Relaxed surfaces of Ba2Ru3Ga8 (C2/m)

Miller indices refer to the conventional cell with roughly a = 7.0 Å, b = 6.7 Å, c = 12.2 Å, beta = 95.8°. A slab's termination, or an adsorbate's site, needn't be the most stable one. Unless it was free, the lattice is the bulk crystal's, which may come from another functional.

A (001) slab (2 Ba, 8 Ga and 3 Ru atoms), relaxed in RPBE with the first 7 atoms held:
13
Lattice="4.9348 0 0 -0.2472 4.9286 0 0 0 25.7066" pbc="T T F"
Ga 4.844 0.086 6.628
Ba 2.252 2.552 6.857
Ru -0.036 4.728 8.957
Ga -0.099 2.243 9.341
Ga 2.442 4.915 9.341
Ga 1.363 0.891 11.397
Ga 3.866 3.522 11.397
Ru 3.845 1.037 11.632
Ga 3.952 0.935 14.018
Ba 1.42 3.343 14.035
Ru 4.038 0.853 16.359
Ga 1.57 0.859 16.745
Ga 3.908 3.317 16.745

A (001) slab with C added as an adsorbate (4 Ba, 1 C, 16 Ga and 6 Ru atoms), relaxed in RPBE with the first 12 atoms held:
27
Lattice="4.6876 4.9286 0 -5.182 4.9286 0 0 0 25.7066" pbc="T T F"
Ga -1.028 3.318 6.394
Ga -3.613 5.789 6.394
Ga 1.322 5.789 6.394
Ga -1.275 8.247 6.394
Ru -0.898 0.854 6.76
Ru -1.146 5.783 6.76
Ga -0.983 0.935 9.101
Ga -1.231 5.864 9.101
Ba -3.518 3.346 9.169
Ba 1.417 3.346 9.169
Ru -1.089 1.036 11.477
Ru -1.337 5.965 11.477
Ga 1.116 5.886 11.677
Ga -1.285 8.428 11.674
Ga -3.781 5.685 11.769
Ga -1.165 3.512 11.862
Ga 2.453 4.808 13.624
Ga 0.188 2.255 13.761
Ga -0.351 7.159 13.802
Ru 0.005 4.698 13.976
Ru -0.287 9.619 13.974
Ga -2.482 5.04 14.138
Ba -2.353 2.33 16.041
Ga -4.402 5.128 16.352
Ga -0.479 5.239 16.403
Ba 2.504 3.146 16.491
C -2.436 5.243 16.462

A (001) slab (4 Ba, 16 Ga and 6 Ru atoms), relaxed in RPBE with the first 14 atoms held:
26
Lattice="4.6876 4.9286 0 -5.182 4.9286 0 0 0 25.7066" pbc="T T F"
Ga -0.091 0.086 6.628
Ga -0.338 5.015 6.628
Ba -2.683 2.552 6.857
Ba 2.252 2.552 6.857
Ru -4.971 4.728 8.957
Ru -0.036 4.728 8.957
Ga -0.099 2.243 9.341
Ga -2.493 4.915 9.341
Ga 2.442 4.915 9.341
Ga -0.346 7.172 9.341
Ga -1.069 3.522 11.397
Ga -3.819 5.82 11.397
Ga 1.116 5.82 11.397
Ga -1.316 8.451 11.397
Ru -1.089 1.036 11.648
Ru -1.337 5.966 11.641
Ga -0.99 0.941 14.034
Ba 1.424 3.339 14.016
Ba -3.523 3.351 14.044
Ga -1.227 5.861 14.025
Ru -0.897 0.853 16.378
Ru -1.146 5.784 16.37
Ga -1.009 3.32 16.764
Ga -3.611 5.808 16.775
Ga 1.321 5.77 16.763
Ga -1.294 8.244 16.776

A (001) slab with O added as an adsorbate (4 Ba, 16 Ga, 1 O and 6 Ru atoms), relaxed in RPBE with the first 12 atoms held:
27
Lattice="4.6876 4.9286 0 -5.182 4.9286 0 0 0 25.7066" pbc="T T F"
Ga -1.028 3.318 6.394
Ga -3.613 5.789 6.394
Ga 1.322 5.789 6.394
Ga -1.275 8.247 6.394
Ru -0.898 0.854 6.76
Ru -1.146 5.783 6.76
Ga -0.983 0.935 9.101
Ga -1.231 5.864 9.101
Ba -3.518 3.346 9.169
Ba 1.417 3.346 9.169
Ru -1.089 1.036 11.477
Ru -1.337 5.965 11.477
Ga -1.054 3.515 11.749
Ga -3.82 5.87 11.732
Ga 1.123 5.855 11.734
Ga -1.326 8.446 11.743
Ga -2.534 4.887 13.778
Ga 2.393 4.878 13.805
Ga -0.339 7.179 13.838
Ga -0.153 2.245 13.859
Ru -0.076 4.718 14.075
Ru -0.324 9.647 14.135
Ga 4.121 5.294 16.323
Ba 2.203 2.406 16.445
Ga -0.328 5.063 16.424
Ba -2.905 3.087 16.627
O -1.886 5.267 17.429

A (001) slab with O added as an adsorbate (4 Ba, 16 Ga, 1 O and 6 Ru atoms), relaxed in RPBE with the first 12 atoms held:
27
Lattice="4.6876 4.9286 0 -5.182 4.9286 0 0 0 25.7066" pbc="T T F"
Ga -1.028 3.318 6.394
Ga -3.613 5.789 6.394
Ga 1.322 5.789 6.394
Ga -1.275 8.247 6.394
Ru -0.898 0.854 6.76
Ru -1.146 5.783 6.76
Ga -0.983 0.935 9.101
Ga -1.231 5.864 9.101
Ba -3.518 3.346 9.169
Ba 1.417 3.346 9.169
Ru -1.089 1.036 11.477
Ru -1.337 5.965 11.477
Ga -3.822 5.853 11.71
Ga -1.35 8.453 11.71
Ga -1.082 3.513 11.759
Ga 1.125 5.833 11.759
Ga -0.088 2.264 13.836
Ga 2.422 4.903 13.836
Ga -2.523 4.956 13.789
Ga -0.389 7.201 13.789
Ru -0.056 4.747 14.078
Ru -4.989 4.745 14.202
Ga -0.51 0.485 16.374
Ga -0.463 5.134 16.355
Ba -3.078 2.928 16.459
Ba 2.17 2.63 16.562
O -1.405 6.03 17.601
